Relaxed structures from a DFT study of these cases:
- an N vacancy with added 2 H near the interface of SiO2 on GaN(1-100)
- an N vacancy near the interface of SiO2 on GaN(1-100)

They can include metastable forms and reference structures, such as a clean host or a free molecule. Learned potentials proposed many of the starting structures, and made any amorphous part.

A periodic cell (Ga80H6N79O70Si35, charge +1), relaxed in r2SCAN:
270
Lattice="12.7344 0 0 0 10.3688 0 -0.7418 0.9081 25.2844" pbc="T T T"
N 10.865 4.712 0.421
Ga 10.887 2.739 0.579
N 4.552 4.859 0.607
Ga 10.916 7.944 0.621
Ga 1.38 8.058 0.596
N 10.835 9.899 0.624
N 1.449 10.046 0.58
Ga 1.387 2.81 0.658
N 7.684 4.637 0.687
N 1.376 4.765 0.653
Ga 7.718 8.034 0.666
Ga 4.576 2.903 0.783
Ga 4.532 8.077 0.772
N 4.606 10.034 0.804
Ga 7.714 2.722 0.929
N 7.681 10.001 0.882
Ga 12.505 0.256 1.471
Ga 9.31 5.384 1.537
Ga 12.463 5.442 1.457
N 12.497 2.207 1.558
Ga 2.95 5.501 1.577
Ga 6.143 5.45 1.638
N 9.321 7.331 1.601
N 12.53 7.394 1.567
Ga 9.329 0.23 1.699
Ga 2.971 0.304 1.67
N 9.386 2.175 1.714
N 2.964 2.255 1.667
N 2.909 7.442 1.657
N 6.139 7.393 1.661
Ga 6.131 0.289 1.814
N 6.094 2.229 1.82
N 12.49 4.815 3.341
Ga 12.497 2.853 3.396
N 2.957 4.84 3.424
N 9.326 4.803 3.412
Ga 9.326 8.001 3.434
Ga 12.515 8.037 3.397
N 12.513 10.002 3.357
Ga 2.953 2.885 3.485
Ga 9.355 2.851 3.506
N 6.133 4.832 3.485
Ga 6.141 8.03 3.494
Ga 2.933 8.056 3.478
N 2.956 10.014 3.484
N 9.332 9.959 3.508
Ga 6.133 2.883 3.592
N 6.134 9.979 3.592
Ga 1.341 0.286 4.345
Ga 1.339 5.464 4.322
Ga 10.927 5.453 4.326
Ga 4.53 0.284 4.439
Ga 7.752 0.264 4.434
Ga 10.945 0.26 4.351
N 1.343 2.242 4.371
N 7.759 2.223 4.444
N 10.948 2.216 4.401
Ga 4.531 5.477 4.392
Ga 7.748 5.456 4.381
N 1.344 7.416 4.385
N 4.53 7.422 4.41
N 7.74 7.401 4.402
N 10.934 7.402 4.353
N 4.522 2.239 4.453
Ga 1.354 2.885 6.203
Ga 10.926 2.878 6.219
N 1.355 4.839 6.188
N 4.545 4.84 6.242
N 7.744 4.83 6.235
N 10.92 4.831 6.19
Ga 1.369 8.064 6.21
Ga 4.544 8.061 6.244
Ga 7.73 8.054 6.232
Ga 10.922 8.056 6.18
N 1.361 10.022 6.198
N 10.93 10.011 6.203
Ga 4.543 2.888 6.265
Ga 7.751 2.877 6.262
N 4.543 10.013 6.264
N 7.74 10.006 6.266
Ga 2.947 0.295 7.135
Ga 9.342 0.291 7.13
Ga 12.513 0.297 7.112
N 2.937 2.249 7.15
Ga 2.939 5.485 7.137
Ga 9.343 5.472 7.143
Ga 12.503 5.476 7.122
N 9.338 7.423 7.121
N 12.51 7.427 7.119
Ga 6.141 0.286 7.162
N 6.151 2.244 7.171
N 9.348 2.247 7.185
N 12.508 2.25 7.152
Ga 6.148 5.477 7.154
N 2.951 7.437 7.173
N 6.133 7.429 7.178
Ga -0.228 8.078 8.925
Ga 9.328 8.076 8.939
Ga -0.233 2.916 8.967
Ga 2.964 2.903 8.964
Ga 6.158 2.896 8.995
Ga 9.331 2.902 9.016
N 9.349 4.848 9.008
N -0.235 4.861 8.987
N 2.938 4.856 8.992
N 6.156 4.85 9.007
Ga 2.974 8.084 9.019
Ga 6.126 8.067 9.023
N -0.22 10.04 8.96
N 2.962 10.035 8.977
N 6.144 10.019 8.999
N 9.333 10.037 8.976
N 10.914 7.438 9.845
Ga 1.386 10.688 9.85
Ga 10.918 10.702 9.843
N 4.559 2.237 9.877
N 1.357 2.279 9.881
Ga 1.346 5.522 9.912
Ga 4.543 5.498 9.902
Ga 7.759 5.472 9.935
N 7.758 7.425 9.875
N 1.371 7.46 9.899
Ga 4.551 10.644 9.918
Ga 7.733 10.683 9.888
N 7.74 2.271 9.963
N 10.934 2.289 9.963
Ga 10.928 5.492 9.95
N 4.533 7.448 10.012
Ga 4.564 2.898 11.673
Ga 1.407 3.005 11.653
N 4.549 4.848 11.711
Ga 0.914 8.126 11.67
Ga 7.822 8.095 11.663
Ga 11.062 8.097 11.656
N 1.376 10.014 11.692
N 4.537 9.998 11.745
N 7.748 10.044 11.706
N 10.924 10.07 11.696
Ga 7.72 2.906 11.814
Ga 10.933 2.962 11.791
N 7.798 4.849 11.803
N 1.312 4.973 11.79
N 10.956 4.901 11.868
Ga 4.562 8.05 11.914
Ga -0.208 10.698 12.409
N 2.95 2.255 12.525
N -0.141 2.237 12.649
N 6.308 7.402 12.648
N 9.45 7.505 12.634
Ga 9.324 10.671 12.63
N 6.112 2.201 12.733
N 9.353 2.239 12.677
Ga 2.989 5.502 12.727
Ga 6.151 5.455 12.663
Ga 2.961 10.611 12.707
Ga 6.137 10.598 12.681
Ga 9.341 5.523 12.819
Ga -0.234 5.587 12.897
N 3.277 7.335 13.248
H 9.351 2.536 13.657
Si 2.929 2.864 14.167
O 2.717 4.434 14.173
O 5.986 4.488 14.196
O 6.16 9.614 14.219
O 9.437 9.825 14.217
H 2.819 10.272 14.181
Si 0.124 2.517 14.33
Si 5.803 2.911 14.336
Si 6.457 8.04 14.295
Si 9.355 8.228 14.258
O 0.185 8.743 14.29
O -0.201 4.133 14.495
O 9.356 5.115 14.61
Si 12.171 7.28 14.668
O 4.32 2.418 14.826
O 1.607 2.181 14.853
Si 3.771 7.43 14.95
O 7.943 7.719 14.877
O 10.634 7.638 15.04
O 11.827 1.55 15.091
O 5.38 7.138 15.09
H 0.537 9.178 15.086
H 0.115 4.587 15.295
O 6.74 2.259 15.443
O 3.721 8.887 15.713
O 2.985 6.395 15.94
O 10.206 3.25 16.146
Si 9.347 4.638 16.148
O 0.016 6.687 16.052
Si 11.251 2.111 16.518
O 7.908 4.178 16.71
Si 7.239 2.725 16.908
O 8.145 1.449 17.246
O 10.672 0.865 17.336
O -0.237 2.815 17.272
O 9.929 5.639 17.291
Si 3.967 9.129 17.307
O 0.572 8.893 17.366
Si 2.946 6.34 17.577
Si 0.187 7.312 17.559
O 2.839 10.248 17.657
O 3.729 7.683 18.031
O 5.355 9.62 17.992
O 6.198 2.921 18.111
O 1.417 6.438 18.129
Si 9.313 1.008 18.223
O 3.573 4.999 18.224
O 11.599 7.206 18.45
Si 1.436 9.874 18.36
O 0.648 0.843 18.737
Si 0.387 2.434 18.73
Si 10.197 6.416 18.696
O 1.707 3.295 18.895
O 8.984 9.978 18.872
O 8.984 7.421 19.066
O 9.536 2.239 19.252
Si 3.104 3.912 19.356
O 4.134 2.692 19.537
Si 5.729 2.469 19.589
O 1.766 8.988 19.645
Si 5.657 9.768 19.609
Si 8.556 8.777 19.845
O 6.095 0.93 19.88
O 12.068 2.827 19.875
O 10.425 5.484 20.006
O 6.936 8.843 20.047
Si 10.644 2.317 20.442
O 4.29 9.483 20.462
O 6.41 3.317 20.794
O 2.972 4.611 20.803
O 3.246 7.164 20.844
Si 2.879 8.719 20.785
O 10.844 0.795 20.905
O 8.134 5.248 21.183
O 5.386 5.689 21.169
O 9.428 8.951 21.219
Si 9.729 4.969 21.383
O 10.081 3.386 21.508
Si 3.789 5.814 21.494
Si 6.642 4.723 21.555
O 12.053 8.929 21.786
Si 10.689 9.822 21.796
O 2.053 9.116 22.106
O 10.317 5.671 22.75
Si 0.583 9.267 22.781
O 3.434 5.794 23.084
O 0.308 10.858 23.089
O 6.633 4.681 23.177
O 10.504 10.405 23.287
O 2.618 0.905 23.816
O 8.197 11.058 23.798
O 8.244 6.603 23.921
O 5.416 11.101 23.863
Si 9.848 6.449 24.105
O 5.597 6.839 24.092
Si 1.08 1.292 24.234
Si 6.863 5.872 24.239
O 0.556 8.42 24.151
Si 9.733 1.039 24.261
O 10.088 2.603 24.349
O 0.764 2.856 24.342
Si 4.006 6.637 24.334
O 10.422 7.912 24.343
H 7.024 8.74 24.443
Si 6.85 1.19 24.524
Si 4.016 1.324 24.477
O 4.06 2.921 24.524
O 3.447 8.119 24.49
O 6.959 2.762 24.653
H 0.665 6.021 24.974

A periodic cell (Ga80H6N79O70Si35, charge +1), relaxed in r2SCAN:
270
Lattice="12.7344 0 0 0 10.3688 0 -0.7418 0.9081 25.2844" pbc="T T T"
N 10.869 4.72 0.411
Ga 10.888 2.747 0.575
N 4.556 4.867 0.623
Ga 10.916 7.952 0.622
Ga 1.378 8.064 0.602
N 10.836 9.906 0.626
N 1.451 10.053 0.581
Ga 1.388 2.817 0.659
N 7.687 4.637 0.685
N 1.379 4.77 0.653
Ga 7.717 8.039 0.656
Ga 4.578 2.91 0.786
Ga 4.533 8.089 0.78
N 4.608 10.042 0.803
Ga 7.715 2.724 0.926
N 7.682 10.007 0.877
Ga 12.505 0.261 1.47
Ga 9.313 5.386 1.529
Ga 12.464 5.445 1.452
N 12.497 2.211 1.555
Ga 2.949 5.505 1.581
Ga 6.15 5.454 1.643
N 9.317 7.334 1.59
N 12.528 7.397 1.566
Ga 9.329 0.234 1.696
Ga 2.973 0.309 1.669
N 9.388 2.179 1.71
N 2.965 2.259 1.665
N 2.909 7.446 1.656
N 6.142 7.396 1.657
Ga 6.134 0.293 1.812
N 6.096 2.232 1.819
N 12.487 4.812 3.335
Ga 12.494 2.851 3.393
N 2.954 4.837 3.424
N 9.322 4.8 3.405
Ga 9.318 7.998 3.421
Ga 12.51 8.035 3.392
N 12.51 9.999 3.353
Ga 9.351 2.849 3.501
Ga 2.95 2.883 3.483
N 6.132 4.828 3.486
Ga 6.138 8.03 3.488
Ga 2.93 8.055 3.475
N 2.953 10.012 3.481
N 9.326 9.956 3.502
Ga 6.131 2.881 3.591
N 6.131 9.978 3.588
Ga 1.337 0.282 4.34
Ga 10.94 0.256 4.345
Ga 10.922 5.447 4.318
Ga 1.335 5.459 4.318
N 10.924 7.395 4.333
Ga 4.526 0.281 4.435
Ga 7.749 0.26 4.43
N 1.34 2.237 4.366
N 4.519 2.235 4.45
N 7.757 2.218 4.441
N 10.944 2.211 4.394
Ga 4.528 5.472 4.388
Ga 7.746 5.451 4.378
N 1.341 7.409 4.374
N 4.528 7.418 4.401
N 7.734 7.395 4.39
Ga 1.348 2.873 6.199
Ga 10.919 2.865 6.214
N 1.35 4.827 6.182
N 4.539 4.83 6.237
N 7.736 4.819 6.23
N 10.91 4.817 6.181
Ga 7.717 8.045 6.216
Ga 10.902 8.045 6.154
Ga 1.364 8.054 6.195
Ga 4.537 8.054 6.232
N 1.354 10.011 6.19
N 10.92 9.999 6.192
Ga 4.536 2.878 6.262
Ga 7.746 2.866 6.26
N 4.535 10.005 6.258
N 7.732 9.997 6.26
Ga 2.937 0.283 7.13
Ga 9.337 0.279 7.129
Ga 12.503 0.283 7.104
N 2.931 2.236 7.147
N 12.501 2.234 7.143
Ga 2.933 5.472 7.13
Ga 6.141 5.463 7.149
Ga 9.335 5.457 7.137
Ga 12.494 5.455 7.11
N 9.319 7.407 7.094
N 12.493 7.404 7.071
Ga 6.133 0.275 7.154
N 6.144 2.232 7.169
N 9.341 2.232 7.18
N 2.948 7.424 7.157
N 6.123 7.415 7.169
Ga 9.299 8.063 8.905
Ga 12.462 8.052 8.859
N -0.234 10.012 8.942
Ga -0.246 2.891 8.961
Ga 2.951 2.883 8.963
Ga 6.151 2.878 8.992
Ga 9.328 2.878 9.015
N -0.245 4.835 8.975
N 2.936 4.835 8.984
N 6.145 4.834 9.005
N 9.337 4.822 8.999
Ga 2.96 8.077 8.997
Ga 6.117 8.053 9.007
N 2.949 10.024 8.97
N 6.131 10.003 8.991
N 9.328 10.022 8.97
N 1.349 7.415 9.811
N 10.872 7.398 9.781
N 4.55 2.222 9.88
N 1.346 2.26 9.877
Ga 1.337 5.481 9.898
Ga 4.533 5.476 9.894
Ga 7.754 5.45 9.925
Ga 10.918 5.455 9.945
N 7.739 7.405 9.864
Ga 4.538 10.629 9.904
Ga 1.358 10.671 9.859
Ga 7.727 10.662 9.878
Ga 10.926 10.683 9.865
N 7.731 2.249 9.957
N 10.928 2.27 9.958
N 4.517 7.429 10.011
Ga 0.719 8.15 11.46
Ga 10.987 8.089 11.581
Ga 1.362 2.929 11.669
Ga 4.551 2.871 11.676
N 4.548 4.84 11.717
Ga 7.824 8.072 11.65
N 1.356 9.965 11.66
N 4.535 9.98 11.741
N 7.731 10.018 11.698
N 10.915 10.049 11.683
Ga 7.726 2.881 11.806
Ga 10.965 2.897 11.807
N 7.801 4.824 11.795
N 1.318 4.941 11.785
N 10.972 4.86 11.864
Ga 4.638 8.058 11.873
N 2.939 2.225 12.535
N 9.44 7.473 12.616
Ga 9.327 10.648 12.601
N -0.146 2.12 12.676
N 6.105 2.181 12.728
N 9.347 2.214 12.668
Ga 2.98 5.411 12.719
Ga 6.171 5.412 12.662
N 6.305 7.369 12.654
Ga -0.223 10.435 12.688
Ga 2.924 10.581 12.675
Ga 6.139 10.585 12.681
Ga 9.361 5.485 12.81
Ga -0.231 5.635 12.889
N 3.363 7.293 13.391
H 2.497 7.842 13.384
H 9.341 2.499 13.651
O -0.025 8.992 13.947
H 2.812 10.166 14.141
Si 2.921 2.827 14.184
O 2.754 4.41 14.201
O 5.957 4.457 14.196
Si 9.382 8.216 14.239
O 6.154 9.579 14.212
O 9.424 9.812 14.195
Si 0.109 2.502 14.328
Si 5.793 2.876 14.336
Si 6.504 8.02 14.294
O -0.179 4.142 14.457
Si 12.222 7.562 14.549
O 9.32 5.075 14.596
O 4.315 2.368 14.828
O 1.594 2.174 14.869
O 7.981 7.7 14.869
O 10.661 7.629 15.014
O 11.796 1.589 15.127
O 5.493 7.076 15.136
Si 3.913 7.372 15.136
H 0.169 4.586 15.247
O 6.735 2.22 15.435
O 3.823 8.852 15.805
O 0.199 7.028 15.9
Si 9.315 4.638 16.146
O 3.109 6.324 16.052
O 10.221 3.288 16.218
Si 11.273 2.148 16.565
O 7.874 4.157 16.691
Si 7.233 2.695 16.899
O 8.176 1.445 17.224
O -0.19 2.836 17.29
O 9.85 5.673 17.272
O 10.708 0.914 17.414
Si 3.984 9.157 17.405
Si 0.199 7.444 17.486
O 0.539 9.026 17.496
Si 2.94 6.364 17.685
O 2.864 10.289 17.697
O 6.186 2.861 18.102
O 1.376 6.496 18.08
O 3.709 7.718 18.125
O 5.375 9.629 18.085
Si 9.316 1.034 18.247
O 11.58 7.216 18.31
O 3.575 5.054 18.368
Si 1.464 9.955 18.443
Si 10.191 6.451 18.654
Si 0.387 2.501 18.777
O 0.717 0.931 18.862
O 8.974 10.008 18.895
O 1.681 3.392 18.968
O 8.993 7.461 19.06
O 9.48 2.264 19.288
Si 3.104 3.919 19.443
O 4.126 2.683 19.548
Si 5.726 2.472 19.601
O 1.82 9.056 19.71
Si 5.683 9.776 19.701
O 12.018 2.892 19.872
Si 8.578 8.799 19.867
O 6.095 0.948 19.96
O 10.437 5.536 19.98
O 6.966 8.857 20.118
Si 10.611 2.359 20.455
O 4.336 9.457 20.567
O 6.41 3.375 20.762
Si 2.904 8.718 20.848
O 10.842 0.842 20.925
O 3.005 4.567 20.912
O 3.208 7.143 20.863
O 8.133 5.312 21.158
O 5.388 5.738 21.197
O 9.463 8.967 21.228
Si 9.73 5.029 21.357
O 10.055 3.442 21.509
Si 6.652 4.768 21.543
Si 3.792 5.821 21.539
O 12.075 8.956 21.778
Si 10.714 9.853 21.799
O 2.077 9.1 22.17
O 10.319 5.722 22.727
Si 0.591 9.271 22.797
O 3.429 5.807 23.123
O 0.319 10.864 23.094
O 6.662 4.694 23.165
O 10.521 10.417 23.296
O 2.623 0.922 23.817
O 8.204 11.065 23.795
O 8.246 6.622 23.928
O 5.419 11.11 23.86
Si 9.851 6.47 24.098
O 5.602 6.841 24.101
Si 1.085 1.303 24.237
Si 6.871 5.877 24.239
O 0.536 8.42 24.164
Si 9.739 1.047 24.263
O 10.092 2.611 24.346
O 0.764 2.865 24.342
O 10.424 7.931 24.343
Si 4.013 6.65 24.36
H 7.014 8.756 24.432
Si 6.854 1.197 24.519
Si 4.022 1.336 24.477
O 4.069 2.932 24.526
O 3.457 8.133 24.5
O 6.96 2.769 24.647
H 0.67 6.027 24.974

A periodic cell (Ga80H6N79O70Si35, charge +1), relaxed in r2SCAN:
270
Lattice="12.7344 0 0 0 10.3688 0 -0.7418 0.9081 25.2844" pbc="T T T"
N 10.884 4.718 0.391
Ga 10.898 2.744 0.569
N 4.569 4.864 0.631
Ga 10.926 7.949 0.616
Ga 1.388 8.062 0.603
N 10.845 9.904 0.62
N 1.461 10.051 0.582
Ga 1.398 2.814 0.662
N 7.702 4.635 0.686
N 1.392 4.767 0.653
Ga 7.726 8.036 0.657
Ga 4.588 2.907 0.788
Ga 4.543 8.087 0.784
N 4.617 10.04 0.804
Ga 7.725 2.721 0.925
N 7.691 10.003 0.876
Ga 12.474 5.441 1.447
Ga 12.513 0.258 1.47
Ga 9.329 5.383 1.524
N 12.505 2.207 1.553
Ga 2.96 5.502 1.585
Ga 6.163 5.45 1.648
N 9.329 7.33 1.586
N 12.537 7.393 1.562
Ga 9.338 0.231 1.694
Ga 2.982 0.306 1.672
N 9.399 2.175 1.705
N 2.975 2.256 1.666
N 2.918 7.443 1.657
N 6.153 7.393 1.658
Ga 6.144 0.29 1.813
N 6.107 2.228 1.818
N 12.494 4.807 3.33
Ga 12.501 2.845 3.392
N 2.962 4.832 3.425
N 9.331 4.795 3.399
Ga 9.327 7.993 3.419
Ga 12.517 8.029 3.391
N 12.517 9.994 3.351
Ga 9.36 2.844 3.499
Ga 2.958 2.878 3.485
N 6.14 4.823 3.487
Ga 2.938 8.05 3.478
Ga 6.146 8.025 3.489
N 2.96 10.007 3.482
N 9.334 9.951 3.499
Ga 6.139 2.875 3.592
N 6.137 9.973 3.588
Ga 10.947 0.249 4.345
Ga 1.343 0.275 4.342
Ga 10.93 5.441 4.317
Ga 1.341 5.452 4.317
N 10.931 7.389 4.332
Ga 4.534 0.275 4.438
Ga 7.756 0.254 4.429
N 1.347 2.23 4.364
N 4.527 2.228 4.449
N 7.765 2.212 4.437
N 10.951 2.204 4.391
Ga 7.755 5.445 4.376
Ga 4.536 5.466 4.39
N 1.348 7.403 4.373
N 4.536 7.412 4.401
N 7.743 7.389 4.389
Ga 1.353 2.864 6.198
Ga 10.923 2.856 6.213
N 1.354 4.818 6.179
N 4.544 4.822 6.237
N 7.742 4.811 6.226
N 10.915 4.809 6.178
Ga 1.368 8.045 6.196
Ga 4.543 8.046 6.234
Ga 7.723 8.038 6.217
Ga 10.907 8.037 6.154
N 1.359 10.002 6.19
N 10.925 9.991 6.191
Ga 4.542 2.87 6.263
Ga 7.751 2.859 6.258
N 4.54 9.997 6.261
N 7.735 9.989 6.258
Ga 2.94 0.274 7.133
Ga 9.34 0.27 7.127
Ga 12.508 0.273 7.105
N 2.937 2.227 7.144
N 12.506 2.224 7.139
Ga 9.341 5.448 7.135
Ga 12.499 5.445 7.111
Ga 2.936 5.463 7.13
Ga 6.147 5.454 7.146
N 9.325 7.399 7.096
N 12.497 7.394 7.07
Ga 6.138 0.267 7.156
N 6.149 2.224 7.168
N 9.344 2.223 7.176
N 2.954 7.415 7.155
N 6.13 7.407 7.171
Ga 12.463 8.039 8.86
Ga 9.306 8.053 8.908
N -0.232 9.999 8.943
Ga -0.243 2.877 8.958
Ga 2.952 2.872 8.962
Ga 6.154 2.869 8.993
Ga 9.33 2.868 9.011
N -0.242 4.822 8.972
N 2.937 4.825 8.982
N 6.15 4.825 9.001
N 9.338 4.813 8.994
Ga 6.121 8.044 9.008
Ga 2.961 8.066 8.995
N 2.95 10.012 8.974
N 6.134 9.994 8.995
N 9.325 10.01 8.966
N 1.351 7.401 9.804
N 10.873 7.386 9.788
N 1.351 2.243 9.868
N 4.553 2.213 9.879
N 10.925 2.256 9.944
Ga 7.758 5.437 9.922
Ga 10.923 5.443 9.946
Ga 1.335 5.466 9.908
Ga 4.535 5.466 9.887
N 7.746 7.394 9.873
Ga 4.538 10.622 9.907
Ga 1.359 10.654 9.869
Ga 7.73 10.652 9.882
Ga 10.924 10.672 9.858
N 7.731 2.238 9.961
N 4.521 7.42 10.009
Ga 0.724 8.126 11.452
Ga 11.015 8.076 11.59
Ga 1.355 2.908 11.666
Ga 4.544 2.865 11.677
N 4.551 4.835 11.706
Ga 7.823 8.062 11.652
N 1.357 9.938 11.676
N 4.533 9.975 11.747
N 7.734 10.006 11.709
N 10.905 10.03 11.67
Ga 7.722 2.868 11.81
Ga 10.976 2.881 11.797
N 7.797 4.815 11.796
N 10.964 4.848 11.842
N 1.319 4.926 11.787
Ga 4.633 8.053 11.867
N 2.939 2.22 12.532
N -0.154 2.076 12.631
N 9.461 7.451 12.649
Ga 9.338 10.642 12.592
N 6.1 2.177 12.738
N 9.346 2.202 12.663
Ga 2.976 5.402 12.707
Ga 6.162 5.401 12.656
N 6.304 7.361 12.658
Ga -0.234 10.451 12.673
Ga 2.917 10.586 12.684
Ga 6.132 10.583 12.683
Ga 9.372 5.445 12.789
Ga -0.235 5.468 13.009
H 2.499 7.857 13.347
N 3.358 7.299 13.382
H 9.357 2.483 13.646
O -0.219 9.004 13.971
H 2.797 10.158 14.146
Si 2.898 2.833 14.187
O 2.831 4.422 14.2
O 5.953 4.46 14.197
Si 9.313 8.214 14.219
O 6.161 9.575 14.218
O 9.453 9.789 14.198
Si 0.052 2.624 14.276
Si 5.768 2.88 14.342
O -0.272 4.176 14.335
Si 6.469 8.01 14.294
Si 12.268 7.516 14.529
O 9.363 5.06 14.596
O 1.54 2.211 14.814
O 4.297 2.349 14.828
O 7.949 7.686 14.889
O 11.741 1.678 15.084
O 5.462 7.072 15.14
Si 3.882 7.384 15.134
O 10.576 7.595 15.153
O 6.728 2.266 15.452
O 3.817 8.868 15.807
H 10.345 6.971 15.913
O 0.146 7.124 15.956
Si 9.358 4.644 16.147
O 3.059 6.356 16.053
O 10.319 3.387 16.415
Si 11.345 2.173 16.573
O 7.929 4.185 16.724
Si 7.261 2.722 16.904
O 9.864 5.896 17.112
O 8.216 1.47 17.181
O -0.063 2.731 17.288
O 10.742 0.938 17.41
Si 3.989 9.168 17.408
Si 0.207 7.517 17.536
O 0.524 9.1 17.554
Si 2.926 6.387 17.688
O 2.876 10.302 17.721
O 6.237 2.89 18.122
O 1.372 6.556 18.114
O 3.728 7.725 18.122
O 5.382 9.641 18.087
Si 9.34 1.049 18.221
O 11.57 7.278 18.34
O 3.562 5.076 18.366
Si 1.492 9.984 18.502
Si 10.183 6.504 18.637
Si 0.422 2.499 18.812
O 8.982 10.013 18.848
O 0.792 0.948 19.018
O 1.676 3.436 19.038
O 8.971 7.479 19.051
O 9.457 2.253 19.297
Si 3.12 3.939 19.45
O 4.14 2.698 19.511
Si 5.737 2.49 19.603
O 1.85 9.024 19.721
Si 5.687 9.794 19.702
O 11.992 2.921 19.831
O 10.395 5.507 19.899
Si 8.581 8.833 19.855
O 6.1 0.965 19.959
O 6.976 8.886 20.12
Si 10.608 2.368 20.44
O 4.352 9.468 20.579
O 6.4 3.386 20.779
O 10.869 0.859 20.918
O 3.063 4.565 20.929
O 3.232 7.148 20.889
Si 2.927 8.719 20.87
O 8.135 5.324 21.142
O 5.417 5.77 21.215
O 9.484 8.991 21.201
Si 9.727 5.037 21.326
O 10.06 3.457 21.494
Si 6.662 4.778 21.552
Si 3.822 5.828 21.56
O 12.091 8.965 21.771
Si 10.734 9.868 21.788
O 2.092 9.112 22.182
O 10.326 5.754 22.681
Si 0.602 9.276 22.8
O 3.446 5.799 23.139
O 0.324 10.867 23.099
O 6.684 4.693 23.171
O 10.526 10.422 23.285
O 2.63 0.923 23.819
O 8.21 11.061 23.793
O 8.259 6.622 23.92
O 5.426 11.106 23.859
Si 9.865 6.474 24.077
O 5.615 6.84 24.106
Si 1.093 1.304 24.241
Si 6.886 5.879 24.243
O 0.543 8.42 24.162
Si 9.745 1.046 24.259
O 10.098 2.61 24.339
O 0.772 2.866 24.343
O 10.436 7.934 24.332
Si 4.027 6.649 24.372
H 7.024 8.753 24.432
Si 6.861 1.193 24.519
Si 4.03 1.334 24.479
O 4.079 2.93 24.527
O 3.469 8.131 24.504
O 6.967 2.764 24.646
H 0.685 6.022 24.973
